Relaxed structures from a DFT study of Co substituting for Si at the coincidence interface of B20 CoSi(001) with Ru(0001)

They can include metastable forms and reference structures, such as a clean host or a free molecule. Learned potentials proposed many of the starting structures, and made any amorphous part.

A periodic cell (Co61Ru60Si59, net moment 3.8 μB), relaxed in r2SCAN with the first 35 atoms held:
180
Lattice="8.7644 4.3822 0 -4.3822 8.7644 0 -0.4454 -0.5317 22.0139" pbc="T T T"
Ru 6.152 5.039 18.235
Ru -1.704 7.624 18.247
Ru 2.967 8.652 18.239
Ru 4.85 10.353 18.237
Ru 2.068 1.656 18.336
Ru 1.381 4.234 18.259
Ru 0.808 6.862 18.334
Ru 5.459 7.745 18.303
Ru 2.334 11.246 18.254
Ru 4.05 3.344 18.369
Ru -1.215 5.095 18.37
Ru 0.221 9.456 18.442
Ru -0.606 2.473 18.492
Ru -0.081 -0.174 18.567
Ru 3.491 5.972 18.563
Si 1.518 5.778 20.31
Si -2.846 5.906 20.283
Si 5.727 5.969 20.322
Co 2.265 7.986 20.345
Si 1.44 10.272 20.301
Co 2.367 3.61 20.377
Co -2.054 3.701 20.404
Co 6.685 3.731 20.366
Co -2.191 8.228 20.38
Si 1.256 1.531 20.461
Si 0.102 3.701 20.8
Si 4.454 8.05 20.829
Si 0.047 8.065 20.764
Si 4.497 3.641 21.019
Co -0.761 5.935 21.112
Si -4.341 8.024 21.062
Co 3.595 10.253 21.07
Co -0.853 1.538 21.203
Co 3.602 5.895 21.247
Co -0.76 10.262 21.161
Co 1.786 5.443 0.423
Co -2.599 5.499 0.4
Co 1.796 9.841 0.401
Co 1.775 1.115 0.498
Si 2.697 3.31 0.504
Co 6.171 5.488 0.458
Si -1.699 7.73 0.458
Si 2.666 7.7 0.494
Si 7.046 7.74 0.504
Si 2.69 12.081 0.466
Si -0.346 5.525 1.249
Si 4.037 9.896 1.245
Si -0.356 1.146 1.299
Co 4.945 3.258 1.35
Si 4.052 5.517 1.317
Co -3.85 7.643 1.331
Co 0.54 7.647 1.34
Si -0.33 9.885 1.268
Co 0.55 3.283 1.377
Co 4.929 7.667 1.372
Co -1.662 4.222 2.622
Co 2.718 4.209 2.619
Co 7.098 4.2 2.607
Co -1.655 8.581 2.618
Co 2.716 8.589 2.612
Si 1.854 1.963 2.695
Si 1.841 6.343 2.677
Si -2.531 6.351 2.663
Si 6.228 6.35 2.689
Si 1.854 10.715 2.668
Co -0.398 2.019 3.543
Co 3.99 2.016 3.546
Si 0.476 4.165 3.499
Si 4.865 4.151 3.495
Co -0.393 6.397 3.534
Co 3.984 6.39 3.547
Si -3.901 8.537 3.474
Si 0.48 8.539 3.486
Si 4.855 8.548 3.493
Co 3.989 10.786 3.533
Co 1.79 1.082 4.821
Co -2.594 5.498 4.817
Co 1.801 5.481 4.821
Co 6.177 5.477 4.822
Co 1.801 9.866 4.814
Si -1.72 3.345 4.863
Si 2.676 3.341 4.879
Si -1.705 7.721 4.864
Si 2.666 7.719 4.861
Si 2.667 12.104 4.862
Si -0.342 1.165 5.683
Co 0.532 3.297 5.73
Co 4.912 3.298 5.746
Si -0.344 5.541 5.678
Si 4.038 5.522 5.691
Co 0.535 7.679 5.729
Co 4.902 7.666 5.726
Si -0.33 9.915 5.689
Si 4.036 9.925 5.679
Co -3.853 7.678 5.752
Co -1.673 4.223 6.981
Co 2.734 4.219 7.026
Co 7.133 4.236 6.992
Co -1.662 8.624 6.999
Co 2.736 8.606 6.996
Si 1.846 1.994 7.073
Si 6.224 6.342 7.088
Si -2.524 6.408 7.108
Si 1.846 6.352 7.097
Si 1.843 10.755 7.064
Si 0.484 4.215 7.835
Si 4.856 8.542 7.835
Co -0.398 2.044 7.917
Co 3.951 1.997 7.943
Si 4.87 4.13 7.919
Co -0.362 6.379 7.886
Co 4.005 6.373 7.919
Si 0.439 8.509 7.893
Si -3.875 8.575 7.884
Co 3.934 10.838 7.928
Co -2.683 5.471 9.131
Co 1.844 9.831 9.127
Co 1.846 1.134 9.238
Si -1.708 3.366 9.274
Co 1.79 5.447 9.303
Co 6.239 5.399 9.268
Si 2.851 7.777 9.342
Si 2.654 3.284 9.496
Co -1.582 7.766 9.606
Si 2.673 12.035 9.763
Co -3.81 7.662 9.944
Co 4.83 3.146 10.027
Co 0.435 3.466 9.992
Si -0.635 5.6 10.027
Co 0.814 7.526 9.991
Co 4.979 7.659 10.021
Si -0.23 1.217 10.053
Si 4.08 5.532 10.05
Si -0.232 9.644 10.061
Si 3.998 9.898 10.095
Ru -1.691 3.574 11.816
Ru 2.977 4.411 11.764
Ru -2.308 6.252 11.858
Ru 2.452 7.093 11.947
Ru 1.837 9.709 11.882
Ru 0.475 5.334 12.009
Ru -2.85 8.838 11.957
Ru 3.817 11.479 12.046
Ru 3.499 1.873 12.068
Ru 0.949 2.636 12.133
Ru 7.578 5.327 12.106
Ru 5.093 6.218 12.118
Ru -0.304 7.993 12.053
Ru 4.472 8.819 12.142
Ru 5.664 3.622 12.157
Ru -1.207 5.056 14.047
Ru -0.007 -0.17 14.129
Ru -0.633 2.461 14.109
Ru 4.041 3.342 14.136
Ru 3.457 5.936 14.119
Ru 0.866 6.828 14.095
Ru -1.824 7.682 14.105
Ru 2.86 8.55 14.076
Ru 0.251 9.473 14.079
Ru 4.944 10.36 14.122
Ru 2.302 11.171 14.131
Ru 2.035 1.538 14.214
Ru 1.466 4.176 14.15
Ru 5.575 7.687 14.182
Ru 6.106 5.083 14.263
Ru 3.608 1.85 16.245
Ru 5.594 3.565 16.226
Ru 0.326 5.376 16.195
Ru -2.256 6.197 16.202
Ru -0.223 7.996 16.174
Ru 4.447 8.862 16.166
Ru 1.797 9.704 16.211
Ru 3.853 11.538 16.197
Ru 0.908 2.719 16.266
Ru -1.667 3.6 16.265
Ru 3.002 4.501 16.275
Ru 7.738 5.374 16.277
Ru 4.98 6.246 16.264
Ru 2.406 7.096 16.262
Ru -2.851 8.823 16.276

A periodic cell (Co61Ru60Si59, net moment 6.3 μB), relaxed in r2SCAN with the first 35 atoms held:
180
Lattice="8.7644 4.3822 0 -4.3822 8.7644 0 -0.4454 -0.5317 22.0139" pbc="T T T"
Ru 6.152 5.039 18.235
Ru -1.704 7.624 18.247
Ru 2.967 8.652 18.239
Ru 4.85 10.353 18.237
Ru 2.068 1.656 18.336
Ru 1.381 4.234 18.259
Ru 0.808 6.862 18.334
Ru 5.459 7.745 18.303
Ru 2.334 11.246 18.254
Ru 4.05 3.344 18.369
Ru -1.215 5.095 18.37
Ru 0.221 9.456 18.442
Ru -0.606 2.473 18.492
Ru -0.081 -0.174 18.567
Ru 3.491 5.972 18.563
Si 1.518 5.778 20.31
Si -2.846 5.906 20.283
Si 5.727 5.969 20.322
Co 2.265 7.986 20.345
Si 1.44 10.272 20.301
Co 2.367 3.61 20.377
Co -2.054 3.701 20.404
Co 6.685 3.731 20.366
Co -2.191 8.228 20.38
Si 1.256 1.531 20.461
Si 0.102 3.701 20.8
Si 4.454 8.05 20.829
Si 0.047 8.065 20.764
Si 4.497 3.641 21.019
Co -0.761 5.935 21.112
Si -4.341 8.024 21.062
Co 3.595 10.253 21.07
Co -0.853 1.538 21.203
Co 3.602 5.895 21.247
Co -0.76 10.262 21.161
Co 1.786 5.44 0.423
Co -2.599 5.497 0.399
Co 1.796 9.84 0.4
Co 1.774 1.114 0.497
Si 2.696 3.308 0.505
Co 6.17 5.486 0.459
Si -1.699 7.728 0.457
Si 2.665 7.697 0.494
Si 7.045 7.737 0.503
Si 2.69 12.08 0.465
Si -0.346 5.52 1.248
Si 4.036 9.893 1.244
Si -0.358 1.144 1.299
Co 4.946 3.256 1.349
Si 4.051 5.514 1.318
Co -3.851 7.642 1.33
Co 0.54 7.642 1.339
Si -0.33 9.883 1.267
Co 0.55 3.28 1.377
Co 4.928 7.663 1.371
Co -1.662 4.215 2.621
Co 2.718 4.205 2.62
Co 7.095 4.198 2.608
Co -1.657 8.577 2.614
Co 2.715 8.584 2.611
Si 1.852 1.959 2.695
Si -2.532 6.346 2.657
Si 1.84 6.337 2.679
Si 6.226 6.346 2.692
Si 1.853 10.712 2.667
Co -0.4 2.013 3.546
Co 3.99 2.012 3.539
Si 4.863 4.146 3.5
Si 0.475 4.157 3.501
Co -0.395 6.389 3.531
Co 3.982 6.382 3.548
Si -3.904 8.534 3.474
Si 0.48 8.534 3.481
Si 4.853 8.54 3.49
Co 3.986 10.782 3.528
Co 1.788 1.083 4.817
Co -2.591 5.485 4.804
Co 1.801 5.468 4.828
Co 6.176 5.472 4.826
Si -1.71 7.717 4.85
Co 1.795 9.866 4.813
Si -1.721 3.334 4.866
Si 2.676 3.331 4.883
Si 2.667 7.713 4.854
Si 2.665 12.099 4.867
Si -0.347 1.154 5.69
Co 0.535 3.287 5.743
Si -0.347 5.529 5.672
Si 4.04 5.517 5.698
Co -3.856 7.68 5.74
Co 0.537 7.661 5.713
Co 4.9 7.66 5.731
Si -0.336 9.912 5.679
Si 4.037 9.918 5.666
Co 4.901 3.287 5.756
Co -1.668 4.213 6.982
Co 2.755 4.207 7.045
Co 7.12 4.22 7.009
Co -1.657 8.608 6.973
Co 2.74 8.598 6.979
Si 1.845 1.964 7.082
Si 1.849 6.348 7.089
Si 6.22 6.339 7.088
Si -2.535 6.37 7.051
Si 1.86 10.769 7.08
Si 0.475 4.188 7.848
Si 0.477 8.525 7.828
Co -0.405 2.018 7.933
Co 3.961 1.988 7.937
Co -0.408 6.408 7.883
Co 3.996 6.39 7.932
Si 4.85 8.546 7.852
Si -3.926 8.555 7.887
Co 3.979 10.794 7.892
Si 4.923 4.11 7.956
Co -2.634 5.481 9.132
Co 1.824 9.796 9.108
Co 1.908 1.027 9.215
Co 1.811 5.443 9.226
Si -1.723 3.351 9.29
Co 6.179 5.5 9.308
Si 2.76 7.74 9.379
Si 2.616 3.279 9.46
Si -1.598 7.672 9.52
Co 2.681 12.1 9.754
Si -0.173 1.118 10.049
Co 0.435 3.39 9.999
Si -0.545 5.464 9.983
Co -3.728 7.64 9.954
Co 0.635 7.566 9.963
Co 4.94 7.69 10.025
Co 4.757 3.165 10.053
Si 4.006 5.55 10.065
Si -0.238 9.69 10.055
Si 3.956 9.954 10.073
Ru -1.696 3.579 11.838
Ru 2.967 4.405 11.816
Ru -2.28 6.259 11.835
Ru 1.836 9.737 11.843
Ru 2.418 7.103 11.909
Ru 0.462 5.338 12.027
Ru -2.863 8.856 12.002
Ru 3.505 1.862 12.077
Ru 0.956 2.637 12.146
Ru 7.571 5.312 12.081
Ru 5.104 6.206 12.096
Ru -0.262 7.997 12.105
Ru 4.464 8.838 12.124
Ru 3.856 11.484 12.057
Ru 5.673 3.625 12.158
Ru -0.012 -0.163 14.132
Ru -0.636 2.462 14.109
Ru 4.037 3.347 14.136
Ru -1.204 5.058 14.05
Ru 3.454 5.943 14.101
Ru 0.866 6.833 14.111
Ru -1.817 7.685 14.107
Ru 2.863 8.557 14.065
Ru 0.262 9.485 14.098
Ru 4.953 10.359 14.115
Ru 2.309 11.173 14.129
Ru 2.034 1.544 14.226
Ru 1.467 4.178 14.154
Ru 5.57 7.693 14.167
Ru 6.107 5.085 14.251
Ru 3.611 1.856 16.248
Ru 5.597 3.569 16.221
Ru 0.327 5.375 16.2
Ru -2.254 6.2 16.198
Ru -0.221 8 16.184
Ru 4.447 8.863 16.165
Ru 1.805 9.707 16.211
Ru 3.859 11.539 16.195
Ru 0.906 2.722 16.272
Ru -1.673 3.601 16.266
Ru 3.006 4.506 16.275
Ru 7.735 5.377 16.277
Ru 4.98 6.248 16.255
Ru 2.409 7.099 16.257
Ru -2.85 8.825 16.279

A periodic cell (Co61Ru60Si59, net moment 3.3 μB), relaxed in r2SCAN with the first 35 atoms held:
180
Lattice="8.7644 4.3822 0 -4.3822 8.7644 0 -0.4454 -0.5317 22.0139" pbc="T T T"
Ru 6.152 5.039 18.235
Ru -1.704 7.624 18.247
Ru 2.967 8.652 18.239
Ru 4.85 10.353 18.237
Ru 2.068 1.656 18.336
Ru 1.381 4.234 18.259
Ru 0.808 6.862 18.334
Ru 5.459 7.745 18.303
Ru 2.334 11.246 18.254
Ru 4.05 3.344 18.369
Ru -1.215 5.095 18.37
Ru 0.221 9.456 18.442
Ru -0.606 2.473 18.492
Ru -0.081 -0.174 18.567
Ru 3.491 5.972 18.563
Si 1.518 5.778 20.31
Si -2.846 5.906 20.283
Si 5.727 5.969 20.322
Co 2.265 7.986 20.345
Si 1.44 10.272 20.301
Co 2.367 3.61 20.377
Co -2.054 3.701 20.404
Co 6.685 3.731 20.366
Co -2.191 8.228 20.38
Si 1.256 1.531 20.461
Si 0.102 3.701 20.8
Si 4.454 8.05 20.829
Si 0.047 8.065 20.764
Si 4.497 3.641 21.019
Co -0.761 5.935 21.112
Si -4.341 8.024 21.062
Co 3.595 10.253 21.07
Co -0.853 1.538 21.203
Co 3.602 5.895 21.247
Co -0.76 10.262 21.161
Co 1.791 5.435 0.422
Co -2.594 5.491 0.399
Co 1.801 9.834 0.399
Co 1.78 1.108 0.496
Si 2.701 3.304 0.505
Co 6.176 5.483 0.457
Si -1.695 7.722 0.456
Si 2.669 7.692 0.493
Si 7.05 7.733 0.504
Si 2.694 12.075 0.464
Si -0.34 5.51 1.247
Si 4.043 9.883 1.242
Si -0.352 1.136 1.297
Co 4.951 3.247 1.348
Si 4.058 5.504 1.316
Co -3.844 7.631 1.329
Co 0.547 7.631 1.339
Si -0.324 9.873 1.265
Co 0.556 3.27 1.378
Co 4.935 7.652 1.374
Co -1.65 4.2 2.626
Co 2.728 4.192 2.622
Co 7.107 4.186 2.606
Co -1.647 8.562 2.615
Co 2.728 8.569 2.612
Si 1.863 1.946 2.693
Si -2.522 6.33 2.658
Si 1.85 6.323 2.678
Si 6.239 6.334 2.691
Si 1.864 10.698 2.661
Co -0.383 1.998 3.548
Co 4 1.994 3.538
Si 0.488 4.138 3.504
Si 4.877 4.131 3.494
Co -0.381 6.366 3.532
Co 3.998 6.365 3.549
Si -3.892 8.519 3.47
Si 0.49 8.512 3.478
Si 4.867 8.52 3.494
Co 4 10.762 3.528
Co 1.797 1.061 4.82
Co 1.812 5.448 4.827
Co -2.574 5.459 4.809
Co 6.194 5.455 4.825
Si -1.695 7.691 4.841
Co 1.812 9.835 4.798
Si -1.701 3.313 4.876
Si 2.688 3.31 4.881
Si 2.682 7.687 4.855
Si 2.679 12.081 4.853
Si -0.326 1.139 5.694
Co 4.929 3.272 5.734
Si -0.329 5.5 5.683
Si 4.054 5.493 5.696
Co 0.55 7.625 5.719
Co 4.923 7.629 5.741
Co -3.841 7.652 5.734
Si -0.312 9.887 5.668
Si 4.05 9.885 5.661
Co 0.552 3.259 5.757
Co -1.625 4.18 7.009
Co 2.75 4.187 7.023
Co 7.137 4.2 6.997
Si -2.519 6.338 7.045
Co -1.635 8.58 6.95
Co 2.753 8.567 6.98
Si 1.864 10.716 7.045
Si 1.891 1.971 7.131
Si 1.854 6.318 7.106
Si 6.238 6.304 7.105
Si 0.5 8.494 7.835
Co 4.032 1.918 7.897
Si 4.852 4.086 7.924
Si 0.553 4.153 7.896
Co 3.992 6.335 7.938
Co -0.407 6.384 7.917
Si -3.884 8.521 7.859
Si 4.854 8.492 7.858
Co 3.964 10.777 7.888
Co -0.366 1.982 7.952
Co -2.629 5.436 9.106
Co 1.881 9.781 9.117
Co 1.92 0.922 9.188
Si -1.736 3.275 9.292
Co 6.242 5.359 9.269
Co 1.802 5.499 9.307
Si 2.787 7.705 9.392
Co 2.66 3.178 9.597
Si -1.613 7.624 9.629
Si 2.748 12.017 9.615
Co -3.785 7.608 9.932
Co 4.945 3.106 10.013
Co 0.376 3.392 10.023
Si -0.588 5.422 10.002
Co 0.646 7.551 9.967
Co 4.954 7.609 10.025
Si -0.222 9.695 10.028
Si -0.158 1.08 10.066
Si 4.053 5.406 10.06
Si 4.026 9.869 10.076
Ru -1.724 3.595 11.84
Ru -2.317 6.267 11.831
Ru 2.954 4.455 11.924
Ru 2.396 7.115 11.926
Ru 1.826 9.738 11.865
Ru 3.466 1.904 12.023
Ru 0.455 5.34 12.029
Ru -2.893 8.861 11.98
Ru 3.826 11.507 12.047
Ru 0.962 2.67 12.147
Ru 5.67 3.648 12.137
Ru 7.566 5.364 12.111
Ru 5.076 6.221 12.113
Ru -0.287 8.016 12.09
Ru 4.453 8.824 12.136
Ru -0.021 -0.157 14.131
Ru -0.641 2.474 14.122
Ru 4.047 3.349 14.12
Ru -1.215 5.066 14.06
Ru 3.448 5.962 14.115
Ru 0.847 6.847 14.111
Ru -1.828 7.692 14.099
Ru 2.849 8.567 14.073
Ru 0.251 9.494 14.084
Ru 4.935 10.369 14.113
Ru 2.293 11.186 14.122
Ru 2.032 1.551 14.209
Ru 1.457 4.192 14.164
Ru 5.57 7.695 14.178
Ru 6.102 5.094 14.265
Ru 3.607 1.858 16.24
Ru 5.592 3.57 16.221
Ru 0.319 5.383 16.199
Ru -2.261 6.206 16.197
Ru -0.229 8.01 16.182
Ru 4.444 8.867 16.165
Ru 1.795 9.715 16.21
Ru 3.85 11.544 16.194
Ru 0.906 2.724 16.267
Ru -1.674 3.609 16.27
Ru 3.005 4.508 16.276
Ru 7.737 5.38 16.282
Ru 4.975 6.252 16.264
Ru 2.401 7.105 16.261
Ru -2.854 8.831 16.276

A periodic cell (Co61Ru60Si59, net moment 3.1 μB), relaxed in r2SCAN with the first 35 atoms held:
180
Lattice="8.7644 4.3822 0 -4.3822 8.7644 0 -0.4454 -0.5317 22.0139" pbc="T T T"
Ru 6.152 5.039 18.235
Ru -1.704 7.624 18.247
Ru 2.967 8.652 18.239
Ru 4.85 10.353 18.237
Ru 2.068 1.656 18.336
Ru 1.381 4.234 18.259
Ru 0.808 6.862 18.334
Ru 5.459 7.745 18.303
Ru 2.334 11.246 18.254
Ru 4.05 3.344 18.369
Ru -1.215 5.095 18.37
Ru 0.221 9.456 18.442
Ru -0.606 2.473 18.492
Ru -0.081 -0.174 18.567
Ru 3.491 5.972 18.563
Si 1.518 5.778 20.31
Si -2.846 5.906 20.283
Si 5.727 5.969 20.322
Co 2.265 7.986 20.345
Si 1.44 10.272 20.301
Co 2.367 3.61 20.377
Co -2.054 3.701 20.404
Co 6.685 3.731 20.366
Co -2.191 8.228 20.38
Si 1.256 1.531 20.461
Si 0.102 3.701 20.8
Si 4.454 8.05 20.829
Si 0.047 8.065 20.764
Si 4.497 3.641 21.019
Co -0.761 5.935 21.112
Si -4.341 8.024 21.062
Co 3.595 10.253 21.07
Co -0.853 1.538 21.203
Co 3.602 5.895 21.247
Co -0.76 10.262 21.161
Co 1.774 5.434 0.422
Co -2.611 5.49 0.399
Co 1.784 9.831 0.4
Co 1.763 1.107 0.497
Si 2.684 3.3 0.501
Co 6.16 5.481 0.457
Si -1.711 7.718 0.455
Si 2.652 7.689 0.492
Si 7.031 7.729 0.5
Si 2.677 12.07 0.461
Si -0.363 5.509 1.246
Si 4.019 9.878 1.244
Si -0.374 1.131 1.294
Co 4.929 3.244 1.343
Si 4.035 5.502 1.313
Co 0.524 7.631 1.337
Si -0.346 9.869 1.265
Co 4.9 12.01 1.324
Co 0.534 3.27 1.371
Co 4.912 7.653 1.367
Co -1.687 4.2 2.618
Co 2.691 4.191 2.613
Co 7.073 4.179 2.6
Co -1.677 8.559 2.613
Co 2.689 8.565 2.614
Si 1.828 1.941 2.689
Si -2.556 6.328 2.658
Si 1.816 6.324 2.677
Si 6.201 6.329 2.683
Si 1.826 10.69 2.663
Co -0.432 1.991 3.536
Co 3.966 1.992 3.542
Si 0.444 4.139 3.492
Si 4.833 4.124 3.481
Co -0.42 6.373 3.533
Co 3.959 6.367 3.546
Si -3.931 8.508 3.463
Si 0.451 8.508 3.488
Si 4.825 8.517 3.489
Co 3.96 10.752 3.525
Co 1.751 1.055 4.805
Co 6.128 5.436 4.816
Co -2.628 5.46 4.806
Co 1.752 5.459 4.817
Si -1.739 7.688 4.849
Co 1.759 9.829 4.812
Si 2.625 12.062 4.84
Si -1.758 3.311 4.858
Si 2.63 3.309 4.857
Si 2.622 7.684 4.869
Si -0.381 1.123 5.665
Co 0.481 3.259 5.716
Si -0.385 5.505 5.678
Si 3.99 5.498 5.685
Co -3.9 7.633 5.718
Co 4.864 7.627 5.732
Si -0.369 9.88 5.682
Si 3.99 9.874 5.67
Co 4.877 3.263 5.752
Co 0.497 7.634 5.766
Co -1.703 4.177 6.985
Co 2.686 4.185 6.968
Co 7.066 4.193 6.959
Si -2.576 6.34 7.049
Co -1.688 8.578 6.958
Co 2.682 8.566 7.01
Si 1.807 1.953 7.054
Si 1.786 6.307 7.141
Si 6.165 6.291 7.085
Si 1.797 10.707 7.071
Si 0.46 4.132 7.84
Si -3.967 8.491 7.829
Co -0.452 1.963 7.898
Co 3.902 1.986 7.928
Si 4.788 4.107 7.921
Co -0.464 6.342 7.923
Co 3.939 6.328 7.93
Si 4.798 8.495 7.852
Co 3.901 10.765 7.898
Si 0.385 8.497 7.959
Co 1.775 0.949 9.117
Co -2.663 5.425 9.101
Co 1.825 9.805 9.161
Si -1.78 3.251 9.266
Co 1.781 5.3 9.326
Co 6.211 5.338 9.255
Si 2.74 7.701 9.368
Si -1.621 7.67 9.681
Si 2.675 11.985 9.765
Si 2.62 2.941 9.873
Co -3.817 7.59 9.913
Si -0.258 1.026 10.017
Co 4.837 3.137 10.017
Co 0.384 3.296 9.97
Si -0.636 5.357 10.011
Co 0.662 7.351 9.987
Co 4.91 7.625 10.023
Si 4.061 5.481 10.058
Co -0.362 9.584 10.088
Si 3.993 9.857 10.08
Ru -1.68 3.598 11.797
Ru 3.006 4.439 11.846
Ru -2.294 6.275 11.838
Ru 2.445 7.134 11.91
Ru -2.837 8.871 11.928
Ru 1.854 9.757 11.874
Ru 0.496 5.358 11.999
Ru 3.544 1.902 12.123
Ru 5.697 3.647 12.14
Ru 7.597 5.38 12.12
Ru 5.113 6.235 12.121
Ru -0.257 8.032 12.073
Ru 4.488 8.839 12.143
Ru 3.855 11.522 12.054
Ru 0.987 2.678 12.152
Ru -1.189 5.073 14.046
Ru 0.004 -0.149 14.132
Ru -0.615 2.482 14.125
Ru 4.068 3.368 14.148
Ru 3.471 5.966 14.124
Ru 0.883 6.839 14.111
Ru -1.799 7.697 14.081
Ru 2.865 8.573 14.066
Ru 0.286 9.488 14.115
Ru 4.959 10.38 14.119
Ru 2.319 11.19 14.126
Ru 2.057 1.554 14.21
Ru 1.475 4.202 14.151
Ru 5.592 7.699 14.184
Ru 6.122 5.097 14.267
Ru 5.609 3.573 16.227
Ru 0.329 5.386 16.2
Ru -2.247 6.209 16.196
Ru -0.214 8.004 16.182
Ru 4.454 8.872 16.162
Ru 1.818 9.719 16.216
Ru 3.865 11.55 16.197
Ru -1.017 1.001 16.283
Ru 3.617 1.862 16.25
Ru 0.918 2.728 16.267
Ru -1.66 3.613 16.266
Ru 3.009 4.514 16.279
Ru 4.988 6.254 16.264
Ru 2.414 7.106 16.268
Ru -2.839 8.834 16.27

A periodic cell (Co61Ru60Si59, net moment 7.1 μB), relaxed in r2SCAN with the first 35 atoms held:
180
Lattice="8.7644 4.3822 0 -4.3822 8.7644 0 -0.4454 -0.5317 22.0139" pbc="T T T"
Ru 6.152 5.039 18.235
Ru -1.704 7.624 18.247
Ru 2.967 8.652 18.239
Ru 4.85 10.353 18.237
Ru 2.068 1.656 18.336
Ru 1.381 4.234 18.259
Ru 0.808 6.862 18.334
Ru 5.459 7.745 18.303
Ru 2.334 11.246 18.254
Ru 4.05 3.344 18.369
Ru -1.215 5.095 18.37
Ru 0.221 9.456 18.442
Ru -0.606 2.473 18.492
Ru -0.081 -0.174 18.567
Ru 3.491 5.972 18.563
Si 1.518 5.778 20.31
Si -2.846 5.906 20.283
Si 5.727 5.969 20.322
Co 2.265 7.986 20.345
Si 1.44 10.272 20.301
Co 2.367 3.61 20.377
Co -2.054 3.701 20.404
Co 6.685 3.731 20.366
Co -2.191 8.228 20.38
Si 1.256 1.531 20.461
Si 0.102 3.701 20.8
Si 4.454 8.05 20.829
Si 0.047 8.065 20.764
Si 4.497 3.641 21.019
Co -0.761 5.935 21.112
Si -4.341 8.024 21.062
Co 3.595 10.253 21.07
Co -0.853 1.538 21.203
Co 3.602 5.895 21.247
Co -0.76 10.262 21.161
Co 1.784 5.439 0.42
Co -2.602 5.497 0.398
Co 1.795 9.838 0.399
Co 1.772 1.112 0.496
Si 2.696 3.307 0.502
Co 6.172 5.486 0.456
Si -1.703 7.726 0.456
Si 2.664 7.696 0.49
Si 7.043 7.736 0.5
Si 2.687 12.077 0.465
Si -0.349 5.519 1.243
Si 4.033 9.889 1.245
Si -0.361 1.14 1.296
Co 4.943 3.251 1.346
Si 4.052 5.51 1.311
Co -3.855 7.635 1.331
Co 0.536 7.642 1.334
Si -0.334 9.88 1.263
Co 0.548 3.279 1.371
Co 4.926 7.664 1.367
Co -1.661 4.213 2.616
Co 2.714 4.205 2.614
Co 7.098 4.189 2.608
Co -1.664 8.572 2.613
Co 2.708 8.579 2.607
Si 1.85 1.956 2.687
Si -2.539 6.34 2.659
Si 1.835 6.334 2.669
Si 6.228 6.344 2.679
Si 1.855 10.707 2.668
Co -0.395 2.01 3.537
Co 3.985 2.009 3.535
Si 4.865 4.138 3.486
Si 0.471 4.155 3.493
Co -0.399 6.392 3.528
Co 3.982 6.376 3.541
Si -3.91 8.523 3.475
Si 0.471 8.535 3.471
Si 4.847 8.538 3.48
Co 3.984 10.768 3.551
Co 1.776 1.078 4.814
Co -2.597 5.466 4.805
Co 1.785 5.47 4.816
Co 6.157 5.474 4.811
Si -1.725 7.704 4.846
Si 2.656 7.707 4.839
Co 1.785 9.845 4.817
Si -1.721 3.324 4.853
Si 2.667 3.332 4.866
Si 2.663 12.093 4.864
Si -0.359 1.161 5.68
Co 0.529 3.276 5.738
Co 4.905 3.295 5.741
Si -0.353 5.541 5.666
Si 4.026 5.504 5.684
Co 4.882 7.634 5.693
Co 0.524 7.665 5.729
Si -0.343 9.921 5.673
Si 4.066 9.889 5.733
Co -3.857 7.677 5.752
Co -1.623 4.224 6.956
Co 2.726 4.195 7.016
Co 7.096 4.264 6.985
Co -1.659 8.612 6.955
Co 2.692 8.586 6.965
Si 1.844 1.965 7.084
Si -2.59 6.316 7.089
Si 1.837 6.336 7.078
Si 6.174 6.399 7.136
Si 1.833 10.761 7.057
Si 0.489 4.19 7.842
Co -0.414 2.02 7.922
Co 3.956 1.988 7.935
Si 4.864 4.131 7.918
Co 3.97 6.332 7.912
Co -0.433 6.432 7.885
Si 0.462 8.537 7.851
Si -3.915 8.585 7.872
Co 4.884 8.608 7.911
Co 3.91 10.883 7.932
Co 1.853 9.836 9.123
Co 1.92 1.015 9.227
Co 1.825 5.435 9.211
Co -2.531 5.561 9.217
Si -1.731 3.354 9.267
Co 6.227 5.392 9.296
Si 2.799 7.747 9.315
Si 2.644 3.261 9.492
Si -1.605 7.678 9.758
Si 2.685 12.025 9.769
Co 0.682 7.581 9.949
Co -3.799 7.683 9.944
Co 4.829 3.173 10.029
Co 0.447 3.387 9.989
Si -0.465 5.473 9.978
Co 4.963 7.614 10.037
Si 4.041 9.902 10.046
Si -0.186 1.141 10.051
Si 4.036 5.497 10.053
Si -0.208 9.714 10.054
Ru -1.685 3.595 11.82
Ru 2.98 4.407 11.817
Ru -2.293 6.252 11.889
Ru 2.413 7.113 11.912
Ru 1.847 9.723 11.871
Ru 0.467 5.335 12.045
Ru -2.87 8.856 11.994
Ru 3.502 1.873 12.07
Ru 0.957 2.644 12.148
Ru 7.578 5.35 12.105
Ru 5.102 6.215 12.107
Ru -0.26 7.998 12.094
Ru 4.46 8.837 12.118
Ru 3.835 11.497 12.051
Ru 5.67 3.637 12.156
Ru -0.013 -0.164 14.135
Ru -0.632 2.464 14.117
Ru 4.048 3.349 14.134
Ru -1.204 5.059 14.056
Ru 3.454 5.945 14.106
Ru 0.868 6.836 14.115
Ru -1.817 7.692 14.109
Ru 2.866 8.557 14.068
Ru 0.261 9.488 14.093
Ru 4.944 10.361 14.117
Ru 2.308 11.177 14.13
Ru 2.04 1.546 14.225
Ru 1.473 4.179 14.161
Ru 5.574 7.692 14.171
Ru 6.113 5.089 14.266
Ru 3.611 1.855 16.249
Ru 5.597 3.567 16.225
Ru 0.328 5.377 16.201
Ru -2.255 6.202 16.201
Ru -0.22 8.002 16.181
Ru 4.448 8.863 16.164
Ru 1.804 9.708 16.211
Ru 3.856 11.54 16.197
Ru -1.025 0.996 16.283
Ru 0.908 2.722 16.271
Ru -1.67 3.603 16.268
Ru 3.007 4.506 16.275
Ru 4.98 6.251 16.259
Ru 2.41 7.099 16.26
Ru -2.85 8.825 16.279
